Relaxed structures from a DFT study of interstitial Ni inside the layer in free-standing monolayer 2H-MoTe2

They can include metastable forms and reference structures, such as a clean host or a free molecule. Learned potentials proposed many of the starting structures, and made any amorphous part.

A slab (Mo36NiTe72, charge +2), relaxed in r2SCAN+rVV10:
109
Lattice="21.2375 0 0 -10.6187 18.3922 0 0 0 20" pbc="T T F"
Te -1.766 5.251 8.078
Te -8.724 17.303 8.078
Te 5.193 17.303 8.079
Te 3.565 2.036 8.211
Te 14.142 2.035 8.212
Te 0.027 2.06 8.216
Te 7.097 2.053 8.211
Te 10.61 2.052 8.21
Te 17.681 2.058 8.214
Te 1.775 5.136 8.211
Te 5.317 5.114 8.227
Te 8.853 5.118 8.217
Te 12.389 5.114 8.227
Te 15.931 5.135 8.21
Te -3.549 8.201 8.23
Te 0.018 8.201 8.229
Te 3.556 8.186 8.211
Te 7.088 8.174 8.217
Te 10.618 8.174 8.215
Te 14.15 8.185 8.211
Te -5.302 11.244 8.213
Te 1.771 11.244 8.214
Te 5.312 11.228 8.21
Te 8.853 11.238 8.227
Te 12.394 11.228 8.212
Te -1.766 11.252 8.213
Te -7.062 14.284 8.23
Te -3.527 14.303 8.214
Te -0.004 14.303 8.212
Te 3.53 14.284 8.23
Te 7.064 14.295 8.212
Te 10.643 14.295 8.21
Te 8.853 17.348 8.214
Te -5.278 17.373 8.229
Te -1.766 17.369 8.214
Te 1.746 17.373 8.23
Ni 19.473 1.025 9.738
Mo 7.104 0.018 10.016
Mo 10.602 0.019 10.016
Mo 1.809 3.088 9.998
Mo 5.322 3.052 10.014
Mo 8.854 3.078 10.018
Mo 12.383 3.052 10.013
Mo 15.9 3.088 9.998
Mo -1.767 3.421 9.986
Mo -3.497 6.116 10.005
Mo -0.034 6.118 10.006
Mo 3.534 6.149 10.014
Mo 7.088 6.136 10.018
Mo 10.618 6.138 10.018
Mo 14.173 6.148 10.013
Mo -1.765 9.217 10.014
Mo 1.797 9.209 10.016
Mo 5.322 9.195 10.018
Mo 8.854 9.192 10.018
Mo 12.383 9.193 10.018
Mo 15.908 9.21 10.016
Mo 3.547 12.238 10.016
Mo 14.16 12.237 10.016
Mo -3.535 12.264 10.017
Mo 0.002 12.266 10.017
Mo 7.065 12.264 10.014
Mo 10.641 12.266 10.014
Mo -5.289 15.321 10.014
Mo -1.765 15.327 10.017
Mo 1.757 15.319 10.014
Mo 8.855 15.291 9.998
Mo -8.841 15.371 10.006
Mo 5.307 15.372 10.006
Mo -10.309 18.218 9.986
Mo 6.78 18.22 9.986
Mo -7.108 18.37 10.006
Mo 3.577 18.369 10.006
Te -0.015 2.035 11.69
Te 17.722 2.035 11.692
Te 8.853 17.396 11.691
Te 3.548 2.036 11.803
Te 14.159 2.036 11.801
Te 7.092 2.053 11.821
Te 10.614 2.053 11.822
Te 1.767 5.121 11.802
Te 5.313 5.111 11.804
Te 8.853 5.117 11.819
Te 12.393 5.111 11.804
Te 15.939 5.12 11.803
Te -3.547 8.191 11.795
Te 0.015 8.191 11.796
Te 3.554 8.182 11.821
Te 7.088 8.174 11.819
Te 10.618 8.174 11.821
Te 14.152 8.181 11.821
Te -5.303 11.244 11.82
Te -1.766 11.249 11.819
Te 1.771 11.244 11.819
Te 5.315 11.232 11.822
Te 8.853 11.243 11.804
Te 12.391 11.231 11.821
Te -7.069 14.291 11.795
Te -3.53 14.304 11.818
Te -0.002 14.304 11.82
Te 3.537 14.291 11.795
Te 7.073 14.31 11.801
Te 10.634 14.31 11.803
Te -5.288 17.376 11.796
Te -1.766 17.37 11.819
Te 1.756 17.375 11.795
Te -1.766 5.221 11.922
Te -8.75 17.318 11.922
Te 5.219 17.318 11.922

A slab (Mo36NiTe72, charge +2, net moment 2 μB), relaxed in r2SCAN+rVV10:
109
Lattice="21.2375 0 0 -10.6187 18.3922 0 0 0 20" pbc="T T F"
Te 1.762 5.293 8.097
Te -6.972 14.199 8.13
Te 7.017 14.253 8.114
Te -5.196 17.276 8.103
Te 5.281 17.35 8.147
Te 7.033 2.026 8.206
Te 14.143 2.044 8.215
Te 10.598 2.051 8.192
Te 17.686 2.081 8.203
Te -0.056 2.221 8.186
Te 5.273 5.096 8.205
Te 8.823 5.093 8.212
Te 12.37 5.102 8.2
Te 15.91 5.126 8.202
Te -1.781 5.216 8.181
Te -3.552 8.193 8.196
Te -0.012 8.244 8.201
Te 3.548 8.214 8.211
Te 7.073 8.157 8.191
Te 10.607 8.157 8.205
Te 14.144 8.158 8.192
Te -5.291 11.197 8.201
Te 5.307 11.234 8.199
Te 8.836 11.224 8.212
Te 12.397 11.21 8.205
Te -1.754 11.252 8.192
Te 1.773 11.264 8.191
Te -3.5 14.27 8.212
Te 0.014 14.31 8.191
Te 3.541 14.315 8.227
Te 10.638 14.28 8.248
Te -8.746 17.216 8.185
Te -1.746 17.373 8.214
Te 1.77 17.383 8.199
Te 3.407 1.989 8.3
Te 8.839 17.357 8.393
Mo 10.633 0.023 10
Mo 17.524 0.036 10
Mo 1.397 0.84 10
Mo 8.816 3.036 10
Mo 5.27 3.055 10
Mo 12.359 3.063 10
Mo 15.915 3.087 10
Mo -1.839 3.219 10
Mo 1.654 3.454 10
Mo 7.043 6.123 10
Mo 10.602 6.116 10
Mo 14.139 6.131 10
Mo -3.553 6.163 10
Mo 0.013 6.202 10
Mo 3.511 6.156 10
Mo -1.788 9.229 10
Mo 1.767 9.24 10
Mo 5.331 9.201 10
Mo 8.828 9.174 10
Mo 12.39 9.174 10
Mo 15.911 9.17 10
Mo -7.049 12.239 10
Mo -3.523 12.229 10
Mo 10.626 12.227 10
Mo 0.011 12.277 10
Mo 3.542 12.252 10
Mo 7.057 12.286 10
Mo -8.627 15.146 9.999
Mo 8.68 15.136 10
Mo -5.299 15.291 10
Mo -1.742 15.319 10
Mo 1.755 15.348 10
Mo 5.362 15.34 10
Ni 10.681 17.048 10
Mo -6.837 18.14 9.999
Mo -3.565 18.36 10
Mo 3.557 18.369 10
Te 8.839 17.357 11.607
Te 3.407 1.988 11.699
Te 7.033 2.026 11.793
Te 14.143 2.044 11.785
Te 10.598 2.051 11.807
Te 17.686 2.081 11.797
Te -0.055 2.22 11.814
Te 5.273 5.096 11.795
Te 8.823 5.093 11.787
Te 12.37 5.102 11.8
Te 15.91 5.125 11.798
Te -1.782 5.216 11.819
Te -3.552 8.193 11.804
Te -0.012 8.244 11.799
Te 3.548 8.214 11.789
Te 7.073 8.157 11.809
Te 10.607 8.158 11.795
Te 14.144 8.158 11.808
Te -5.291 11.198 11.799
Te 5.307 11.234 11.801
Te 8.836 11.224 11.787
Te 12.397 11.21 11.794
Te -1.754 11.252 11.808
Te 1.773 11.264 11.809
Te -3.5 14.27 11.787
Te 0.014 14.31 11.809
Te 3.541 14.315 11.773
Te 10.639 14.28 11.751
Te -8.745 17.216 11.815
Te -1.746 17.373 11.786
Te 1.77 17.383 11.801
Te 1.762 5.293 11.903
Te -6.972 14.199 11.869
Te 7.017 14.253 11.885
Te -5.197 17.276 11.896
Te 5.281 17.35 11.853

A slab (Mo36NiTe72), relaxed in r2SCAN+rVV10:
109
Lattice="21.2375 0 0 -10.6187 18.3922 0 0 0 20" pbc="T T F"
Te 0.106 2.106 8.122
Te 17.59 2.105 8.124
Te -1.771 5.254 8.139
Te 8.847 17.246 8.123
Te -8.724 17.297 8.139
Te 5.183 17.298 8.14
Te 3.584 2.032 8.235
Te 14.113 2.033 8.237
Te 1.782 5.153 8.235
Te 15.914 5.153 8.236
Te 7.047 14.271 8.237
Te 10.65 14.271 8.236
Te 7.096 2.043 8.263
Te 10.602 2.043 8.264
Te 5.315 5.112 8.271
Te 8.848 5.111 8.275
Te 12.381 5.113 8.272
Te -3.55 8.215 8.261
Te 0.009 8.215 8.261
Te 3.548 8.189 8.263
Te 7.081 8.173 8.275
Te 10.616 8.173 8.275
Te 14.149 8.189 8.264
Te -5.304 11.243 8.267
Te 1.763 11.243 8.267
Te 5.301 11.225 8.263
Te 8.849 11.231 8.272
Te 12.396 11.225 8.264
Te -1.77 11.254 8.267
Te -7.049 14.276 8.262
Te -3.528 14.298 8.267
Te -0.012 14.298 8.267
Te 3.509 14.276 8.262
Te -5.269 17.358 8.261
Te -1.77 17.363 8.268
Te 1.73 17.358 8.262
Ni 19.468 1.021 9.317
Mo 1.817 3.092 9.999
Mo 15.879 3.094 10.001
Mo -1.771 3.304 9.95
Mo -3.519 6.149 10.028
Mo -0.023 6.149 10.028
Mo -8.824 15.336 10.029
Mo 5.283 15.337 10.029
Mo 8.849 15.27 10.001
Mo -10.412 18.272 9.951
Mo 6.871 18.273 9.951
Mo -7.075 18.363 10.028
Mo 3.535 18.365 10.03
Mo 7.095 0.005 10.063
Mo 10.602 0.005 10.064
Mo 5.322 3.052 10.052
Mo 8.849 3.066 10.069
Mo 12.375 3.053 10.054
Mo 3.534 6.148 10.052
Mo 7.08 6.131 10.069
Mo 10.615 6.132 10.069
Mo 14.162 6.148 10.054
Mo -1.77 9.217 10.058
Mo 1.782 9.207 10.063
Mo 5.31 9.195 10.069
Mo 8.848 9.192 10.069
Mo 12.386 9.195 10.069
Mo 15.915 9.208 10.063
Mo 3.536 12.244 10.063
Mo 14.162 12.244 10.064
Mo -3.537 12.263 10.069
Mo -0.003 12.263 10.069
Mo 7.061 12.256 10.053
Mo 10.636 12.257 10.054
Mo -5.292 15.317 10.058
Mo -1.77 15.322 10.069
Mo 1.752 15.316 10.059
Te -0.019 2.032 11.681
Te 17.716 2.033 11.683
Te 8.849 17.392 11.682
Te 3.525 2.036 11.821
Te 14.171 2.036 11.823
Te 1.756 5.1 11.821
Te 5.299 5.103 11.847
Te 12.397 5.104 11.848
Te 15.941 5.102 11.823
Te -3.543 8.18 11.84
Te 0.003 8.179 11.84
Te 8.848 11.25 11.847
Te -7.077 14.299 11.84
Te 3.537 14.299 11.841
Te 7.079 14.32 11.823
Te 10.618 14.32 11.823
Te -5.303 17.371 11.841
Te 1.763 17.371 11.841
Te 7.079 2.044 11.863
Te 10.618 2.044 11.864
Te 8.848 5.11 11.865
Te -1.77 5.165 11.877
Te 3.54 8.173 11.863
Te 7.079 8.173 11.865
Te 10.617 8.173 11.866
Te 14.157 8.174 11.864
Te -5.308 11.24 11.866
Te -1.77 11.242 11.866
Te 1.768 11.24 11.865
Te 5.31 11.238 11.864
Te 12.387 11.238 11.864
Te -3.538 14.303 11.866
Te -0.003 14.303 11.867
Te -8.801 17.342 11.878
Te 5.261 17.342 11.878
Te -1.77 17.368 11.865

A slab (Mo36NiTe72, net moment 2 μB), relaxed in r2SCAN+rVV10:
109
Lattice="21.2375 0 0 -10.6187 18.3922 0 0 0 20" pbc="T T F"
Te -1.767 5.267 8.105
Te -8.71 17.294 8.091
Te 5.175 17.294 8.088
Te 3.568 2.02 8.223
Te 7.093 2.042 8.229
Te 10.608 2.042 8.228
Te 14.134 2.021 8.22
Te 0.036 2.081 8.201
Te 17.667 2.086 8.201
Te 1.767 5.139 8.229
Te 5.31 5.106 8.24
Te 8.85 5.11 8.238
Te 12.39 5.106 8.242
Te 15.932 5.137 8.228
Te -3.548 8.213 8.242
Te 0.012 8.215 8.239
Te 3.549 8.183 8.233
Te 7.083 8.171 8.239
Te 10.618 8.171 8.238
Te 14.152 8.183 8.234
Te -5.303 11.242 8.233
Te 1.766 11.243 8.232
Te 5.307 11.226 8.229
Te 8.85 11.238 8.248
Te 12.394 11.226 8.231
Te -1.768 11.253 8.233
Te -7.055 14.278 8.243
Te -3.526 14.295 8.229
Te -0.01 14.295 8.228
Te 3.518 14.278 8.241
Te 7.055 14.288 8.215
Te 10.645 14.288 8.217
Te 8.854 17.31 8.191
Te -5.263 17.355 8.229
Te -1.768 17.359 8.229
Te 1.73 17.357 8.231
Ni 19.468 1.004 9.577
Mo 7.102 0 10.028
Mo 10.599 0.002 10.028
Mo 5.323 3.048 10.023
Mo 12.379 3.045 10.023
Mo 1.813 3.083 10.001
Mo 8.852 3.065 10.031
Mo 15.884 3.083 10
Mo -1.761 3.401 9.983
Mo 3.538 6.146 10.026
Mo 7.08 6.129 10.033
Mo 10.619 6.13 10.033
Mo 14.165 6.146 10.027
Mo -3.5 6.151 10.018
Mo -0.039 6.159 10.019
Mo -1.766 9.225 10.032
Mo 1.787 9.212 10.033
Mo 5.316 9.196 10.035
Mo 8.851 9.19 10.034
Mo 12.385 9.194 10.035
Mo 15.912 9.212 10.034
Mo 3.539 12.237 10.03
Mo 14.162 12.236 10.031
Mo -3.536 12.264 10.034
Mo -0.001 12.265 10.034
Mo 7.057 12.265 10.026
Mo 10.642 12.265 10.027
Mo -5.28 15.317 10.027
Mo -1.767 15.318 10.032
Mo 1.746 15.315 10.026
Mo 8.849 15.265 9.996
Mo -8.832 15.353 10.01
Mo 5.293 15.353 10.009
Mo -10.301 18.244 9.976
Mo 6.767 18.236 9.974
Mo -7.068 18.334 10.011
Mo 3.537 18.341 10.009
Te 8.853 17.416 11.647
Te -0.015 2.039 11.685
Te 17.723 2.038 11.676
Te 3.543 2.019 11.801
Te 7.086 2.042 11.827
Te 10.616 2.042 11.828
Te 14.159 2.02 11.803
Te 1.758 5.112 11.802
Te 5.303 5.099 11.815
Te 8.85 5.108 11.827
Te 12.397 5.099 11.814
Te 15.942 5.109 11.804
Te -3.546 8.197 11.816
Te 0.01 8.2 11.819
Te 3.546 8.175 11.831
Te 7.082 8.17 11.83
Te 10.618 8.17 11.831
Te 14.155 8.175 11.832
Te -5.305 11.243 11.835
Te 1.769 11.244 11.833
Te 5.311 11.234 11.834
Te 8.85 11.248 11.812
Te 12.39 11.234 11.834
Te -1.768 11.251 11.835
Te -7.069 14.292 11.804
Te -3.531 14.3 11.834
Te -0.004 14.301 11.834
Te 3.533 14.292 11.803
Te 7.072 14.318 11.809
Te 10.626 14.318 11.809
Te -5.28 17.362 11.815
Te -1.767 17.363 11.83
Te 1.747 17.364 11.811
Te -1.768 5.222 11.912
Te -8.751 17.317 11.909
Te 5.217 17.317 11.908

A slab (Mo36NiTe72, charge +1, net moment 1 μB), relaxed in r2SCAN+rVV10:
109
Lattice="21.2375 0 0 -10.6187 18.3922 0 0 0 20" pbc="T T F"
Te -1.77 5.254 8.103
Te -8.724 17.298 8.102
Te 5.184 17.298 8.102
Te 3.57 2.032 8.215
Te 7.093 2.047 8.226
Te 10.605 2.047 8.226
Te 14.128 2.032 8.216
Te 0.059 2.078 8.169
Te 17.638 2.078 8.17
Te 1.775 5.141 8.216
Te 5.313 5.111 8.238
Te 8.849 5.113 8.234
Te 12.385 5.111 8.239
Te 15.923 5.141 8.215
Te -3.551 8.206 8.237
Te 0.012 8.206 8.236
Te 3.549 8.185 8.226
Te 7.083 8.172 8.234
Te 10.615 8.172 8.233
Te 14.149 8.185 8.227
Te -5.305 11.242 8.229
Te 1.765 11.242 8.23
Te 5.305 11.226 8.226
Te 8.849 11.235 8.239
Te 12.393 11.226 8.227
Te -1.77 11.251 8.23
Te -7.058 14.279 8.237
Te -3.53 14.299 8.229
Te -0.01 14.299 8.228
Te 3.518 14.279 8.237
Te 7.054 14.284 8.216
Te 10.644 14.284 8.214
Te 8.848 17.301 8.169
Te -5.277 17.365 8.236
Te -1.77 17.365 8.23
Te 1.737 17.365 8.237
Ni 19.468 1.021 9.54
Mo 7.098 0.011 10.029
Mo 10.599 0.011 10.029
Mo 12.378 3.05 10.024
Mo 1.813 3.09 9.994
Mo 5.32 3.05 10.023
Mo 8.849 3.071 10.032
Mo 15.884 3.091 9.995
Mo -1.769 3.371 9.97
Mo -3.51 6.132 10.011
Mo -0.031 6.134 10.011
Mo 3.532 6.147 10.023
Mo 7.083 6.133 10.031
Mo 10.615 6.134 10.031
Mo 14.167 6.147 10.024
Mo -1.769 9.216 10.027
Mo 1.788 9.207 10.029
Mo 5.314 9.194 10.032
Mo 8.85 9.191 10.031
Mo 12.383 9.193 10.032
Mo 15.909 9.208 10.029
Mo 3.54 12.239 10.029
Mo 14.159 12.238 10.029
Mo -3.538 12.263 10.032
Mo -0.003 12.264 10.032
Mo 7.06 12.259 10.023
Mo 10.638 12.261 10.023
Mo -5.292 15.318 10.026
Mo -1.769 15.323 10.032
Mo 1.752 15.316 10.027
Mo 8.85 15.276 9.994
Mo -8.834 15.352 10.01
Mo 5.292 15.352 10.01
Mo -10.354 18.24 9.97
Mo 6.815 18.239 9.969
Mo -7.093 18.365 10.01
Mo 3.554 18.365 10.01
Te -0.016 2.034 11.679
Te 17.715 2.034 11.678
Te 8.849 17.389 11.677
Te 3.537 2.035 11.806
Te 7.085 2.048 11.831
Te 10.613 2.048 11.832
Te 14.161 2.035 11.806
Te 1.761 5.111 11.806
Te 5.305 5.106 11.814
Te 8.849 5.113 11.83
Te 12.393 5.106 11.814
Te 15.936 5.111 11.807
Te -3.548 8.187 11.809
Te 0.008 8.187 11.81
Te 3.546 8.177 11.831
Te 7.082 8.172 11.83
Te 10.615 8.172 11.831
Te 14.152 8.177 11.832
Te -5.307 11.241 11.832
Te -1.77 11.246 11.832
Te 1.767 11.241 11.831
Te 5.31 11.232 11.832
Te 8.849 11.245 11.814
Te 12.388 11.233 11.831
Te -7.073 14.292 11.808
Te -3.535 14.302 11.832
Te -0.005 14.302 11.833
Te 3.533 14.291 11.809
Te 7.073 14.311 11.805
Te 10.625 14.311 11.807
Te -5.295 17.372 11.809
Te -1.77 17.368 11.831
Te 1.755 17.371 11.809
Te -1.77 5.199 11.898
Te -8.771 17.325 11.898
Te 5.231 17.325 11.898

A slab (Mo36NiTe72, charge +1, net moment 3 μB), relaxed in r2SCAN+rVV10:
109
Lattice="21.2375 0 0 -10.6187 18.3922 0 0 0 20" pbc="T T F"
Te 1.76 5.29 8.101
Te -6.974 14.211 8.127
Te 7.004 14.248 8.121
Te -5.193 17.282 8.105
Te 7.044 2.028 8.206
Te 14.149 2.044 8.212
Te 10.606 2.05 8.196
Te 17.697 2.059 8.213
Te -0.048 2.196 8.185
Te 5.277 5.1 8.207
Te 8.827 5.097 8.214
Te 12.375 5.105 8.202
Te 15.916 5.12 8.204
Te -1.777 5.206 8.183
Te -3.551 8.191 8.198
Te -0.013 8.242 8.201
Te 3.546 8.213 8.21
Te 7.074 8.163 8.195
Te 10.609 8.165 8.208
Te 14.145 8.162 8.195
Te -5.293 11.203 8.204
Te 5.301 11.233 8.201
Te 8.837 11.233 8.211
Te 12.394 11.224 8.206
Te -1.757 11.251 8.191
Te 1.769 11.261 8.193
Te -3.501 14.272 8.213
Te 0.01 14.307 8.194
Te 3.529 14.308 8.219
Te -8.773 17.234 8.194
Te 5.278 17.348 8.167
Te -1.743 17.373 8.212
Te 1.77 17.378 8.198
Te 3.416 1.999 8.307
Te 10.62 14.309 8.265
Te 8.802 17.329 8.292
Mo 10.635 0.018 10
Mo 17.566 0.007 9.999
Mo 1.42 0.833 9.999
Mo 8.824 3.039 10
Mo 5.286 3.06 10
Mo 12.368 3.065 10
Mo 15.919 3.082 10
Mo -1.823 3.209 9.999
Mo 1.661 3.451 10
Mo 7.047 6.128 10
Mo 10.607 6.121 10
Mo 14.144 6.131 10
Mo -3.55 6.161 10
Mo 0.011 6.205 10
Mo 3.513 6.161 10
Mo -1.787 9.23 10
Mo 1.765 9.237 10
Mo 5.326 9.201 10
Mo 8.83 9.183 10
Mo 12.391 9.184 10
Mo 15.914 9.173 10
Mo -7.049 12.247 10
Mo -3.522 12.23 10
Mo 10.621 12.233 10
Mo 0.005 12.273 10
Mo 3.533 12.254 10
Mo 7.053 12.275 10
Mo -8.617 15.156 10
Mo 8.647 15.176 10
Mo -5.295 15.291 10
Mo -1.745 15.32 10
Mo 1.754 15.341 10
Mo 5.332 15.317 10
Ni 10.643 16.977 9.998
Mo -6.825 18.142 10
Mo -3.55 18.363 10
Mo 3.543 18.375 10
Te 3.416 1.998 11.692
Te 10.621 14.309 11.735
Te 8.804 17.33 11.705
Te 7.043 2.027 11.794
Te 14.15 2.045 11.787
Te 10.606 2.05 11.803
Te 17.697 2.059 11.786
Te -0.048 2.195 11.814
Te 5.277 5.1 11.793
Te 8.827 5.097 11.786
Te 12.375 5.105 11.797
Te 15.916 5.12 11.796
Te -1.777 5.206 11.816
Te -3.551 8.191 11.802
Te -0.013 8.242 11.799
Te 3.546 8.213 11.79
Te 7.075 8.163 11.805
Te 10.609 8.165 11.792
Te 14.145 8.162 11.804
Te -5.293 11.203 11.796
Te 5.301 11.233 11.8
Te 8.837 11.233 11.79
Te 12.394 11.224 11.793
Te -1.758 11.251 11.809
Te 1.769 11.261 11.807
Te -3.501 14.272 11.787
Te 0.01 14.308 11.806
Te 3.529 14.309 11.781
Te -8.773 17.234 11.803
Te 5.278 17.348 11.832
Te -1.743 17.373 11.787
Te 1.77 17.378 11.802
Te 1.76 5.29 11.899
Te -6.974 14.211 11.873
Te 7.004 14.249 11.879
Te -5.193 17.282 11.895

A slab (Mo36NiTe72, net moment 2 μB), relaxed in HSE06:
109
Lattice="21.0747 0 0 -10.5374 18.2512 0 0 0 20" pbc="T T F"
Te -1.756 5.237 8.111
Te -8.635 17.158 8.097
Te 5.124 17.159 8.095
Te 3.545 2.005 8.232
Te 7.04 2.028 8.24
Te 10.523 2.028 8.24
Te 14.017 2.007 8.23
Te 0.039 2.073 8.218
Te 17.523 2.079 8.219
Te 1.755 5.105 8.237
Te 15.805 5.103 8.237
Te 3.521 8.123 8.242
Te 7.028 8.109 8.249
Te 10.535 8.109 8.249
Te 14.041 8.123 8.244
Te 0.011 8.157 8.246
Te 5.263 11.14 8.237
Te 12.3 11.14 8.24
Te -5.263 11.157 8.241
Te -1.756 11.169 8.242
Te 1.751 11.158 8.24
Te -3.499 14.186 8.238
Te -0.012 14.187 8.237
Te 6.996 14.176 8.225
Te 10.565 14.176 8.225
Te -5.219 17.223 8.239
Te -1.756 17.228 8.241
Te 1.71 17.225 8.241
Te 8.785 17.167 8.205
Te 5.269 5.068 8.253
Te 8.782 5.073 8.25
Te 12.293 5.069 8.256
Te -3.523 8.154 8.25
Te 8.781 11.154 8.26
Te -6.999 14.168 8.253
Te 3.487 14.167 8.25
Ni 19.317 0.995 9.572
Mo 7.048 0.003 10.033
Mo 10.515 0.004 10.033
Mo 5.284 3.023 10.027
Mo 8.782 3.044 10.037
Mo 12.28 3.021 10.029
Mo 1.81 3.066 10.003
Mo 15.748 3.067 10.004
Mo -1.749 3.385 9.981
Mo -3.478 6.11 10.02
Mo -0.037 6.118 10.019
Mo 3.507 6.103 10.028
Mo 7.026 6.084 10.037
Mo 10.536 6.085 10.038
Mo 14.057 6.103 10.031
Mo 1.772 9.144 10.034
Mo 5.275 9.126 10.037
Mo 8.782 9.12 10.038
Mo 12.288 9.125 10.039
Mo 15.789 9.144 10.036
Mo -1.754 9.156 10.033
Mo 3.509 12.141 10.032
Mo 14.054 12.141 10.034
Mo -3.51 12.171 10.036
Mo -0.002 12.172 10.035
Mo 6.997 12.172 10.029
Mo 10.565 12.172 10.03
Mo 8.781 15.134 9.999
Mo -8.762 15.233 10.012
Mo -5.238 15.2 10.029
Mo -1.755 15.201 10.035
Mo 1.728 15.199 10.028
Mo 5.247 15.232 10.011
Mo -10.212 18.097 9.975
Mo 6.701 18.089 9.975
Mo -7.007 18.195 10.013
Mo 3.5 18.203 10.012
Te 8.785 17.28 11.636
Te -0.016 2.023 11.668
Te 17.584 2.023 11.661
Te 3.518 2.004 11.798
Te 7.031 2.028 11.826
Te 10.531 2.027 11.828
Te 14.045 2.005 11.802
Te 1.744 5.077 11.798
Te 5.261 5.062 11.81
Te 8.781 5.071 11.826
Te 12.301 5.062 11.811
Te 15.818 5.074 11.802
Te -3.52 8.137 11.811
Te 0.009 8.14 11.813
Te 3.518 8.116 11.826
Te 7.027 8.109 11.827
Te 10.535 8.11 11.829
Te 14.045 8.116 11.829
Te 5.267 11.148 11.83
Te 12.296 11.149 11.831
Te -5.265 11.158 11.831
Te -1.756 11.165 11.829
Te 1.753 11.158 11.829
Te 8.781 11.164 11.806
Te -7.014 14.183 11.798
Te -3.505 14.191 11.829
Te -0.006 14.191 11.829
Te 3.502 14.181 11.798
Te 7.013 14.207 11.805
Te 10.547 14.208 11.805
Te -5.238 17.229 11.812
Te -1.756 17.23 11.827
Te 1.729 17.23 11.809
Te -1.755 5.187 11.905
Te -8.681 17.182 11.904
Te 5.17 17.182 11.905

A slab (Mo36NiTe72, charge +2), relaxed in HSE06:
109
Lattice="21.0747 0 0 -10.5374 18.2512 0 0 0 20" pbc="T T F"
Te -1.756 5.214 8.082
Te -8.657 17.168 8.082
Te 5.146 17.168 8.082
Te 0.026 2.044 8.238
Te 3.538 2.018 8.217
Te 7.041 2.035 8.22
Te 10.523 2.035 8.219
Te 14.026 2.018 8.218
Te 17.538 2.044 8.237
Te 1.759 5.099 8.218
Te 5.273 5.074 8.238
Te 8.782 5.078 8.226
Te 12.291 5.074 8.238
Te 15.805 5.099 8.217
Te -3.526 8.139 8.238
Te 0.015 8.139 8.238
Te 3.526 8.123 8.219
Te 7.031 8.11 8.226
Te 10.533 8.11 8.225
Te 14.038 8.123 8.22
Te 5.267 11.139 8.219
Te 12.297 11.139 8.22
Te -5.265 11.157 8.223
Te -1.756 11.165 8.223
Te 1.754 11.157 8.223
Te 8.782 11.151 8.238
Te -7.009 14.172 8.238
Te -3.504 14.192 8.223
Te -0.007 14.192 8.223
Te 3.498 14.172 8.238
Te 7.003 14.182 8.218
Te 10.561 14.182 8.217
Te -5.239 17.239 8.238
Te -1.756 17.235 8.223
Te 1.728 17.238 8.238
Te 8.782 17.21 8.238
Ni 19.32 1.016 9.765
Mo 7.047 0.017 10.018
Mo 10.516 0.017 10.018
Mo 5.278 3.023 10.015
Mo 12.285 3.023 10.015
Mo 1.807 3.072 10
Mo 8.782 3.053 10.02
Mo 15.757 3.072 10
Mo -1.756 3.407 9.985
Mo -3.473 6.07 10.006
Mo -0.038 6.07 10.006
Mo 3.5 6.104 10.015
Mo 7.031 6.088 10.02
Mo 10.532 6.089 10.02
Mo 14.064 6.103 10.015
Mo -1.755 9.145 10.016
Mo 1.781 9.138 10.018
Mo 5.278 9.123 10.02
Mo 8.782 9.12 10.02
Mo 12.286 9.122 10.02
Mo 15.782 9.139 10.018
Mo 3.516 12.142 10.018
Mo 14.048 12.142 10.018
Mo -3.51 12.17 10.019
Mo -0.001 12.17 10.019
Mo 7.003 12.171 10.015
Mo 10.56 12.172 10.015
Mo -5.253 15.202 10.016
Mo -1.755 15.209 10.019
Mo 1.741 15.202 10.016
Mo 8.783 15.153 10
Mo -8.775 15.252 10.007
Mo 5.263 15.252 10.006
Mo -10.221 18.071 9.986
Mo 6.711 18.071 9.985
Mo -7.057 18.227 10.006
Mo 3.546 18.227 10.006
Te -0.015 2.021 11.678
Te 17.579 2.021 11.678
Te 8.782 17.257 11.678
Te 3.521 2.018 11.799
Te 7.036 2.036 11.816
Te 10.528 2.036 11.817
Te 14.043 2.018 11.798
Te 1.751 5.084 11.798
Te 5.268 5.071 11.796
Te 8.782 5.077 11.815
Te 12.296 5.071 11.796
Te 15.813 5.084 11.798
Te -3.523 8.128 11.789
Te 0.012 8.128 11.79
Te 3.523 8.119 11.816
Te 7.03 8.11 11.815
Te 10.533 8.11 11.815
Te 14.04 8.119 11.816
Te 5.269 11.143 11.817
Te 12.294 11.143 11.816
Te -5.266 11.156 11.814
Te -1.756 11.161 11.813
Te 1.755 11.156 11.814
Te 8.782 11.157 11.796
Te -7.017 14.18 11.79
Te -3.507 14.194 11.813
Te -0.004 14.194 11.814
Te 3.506 14.18 11.79
Te 7.012 14.196 11.798
Te 10.552 14.196 11.799
Te -5.25 17.242 11.79
Te -1.756 17.236 11.814
Te 1.738 17.242 11.789
Te -1.756 5.184 11.918
Te -8.683 17.183 11.918
Te 5.172 17.183 11.918
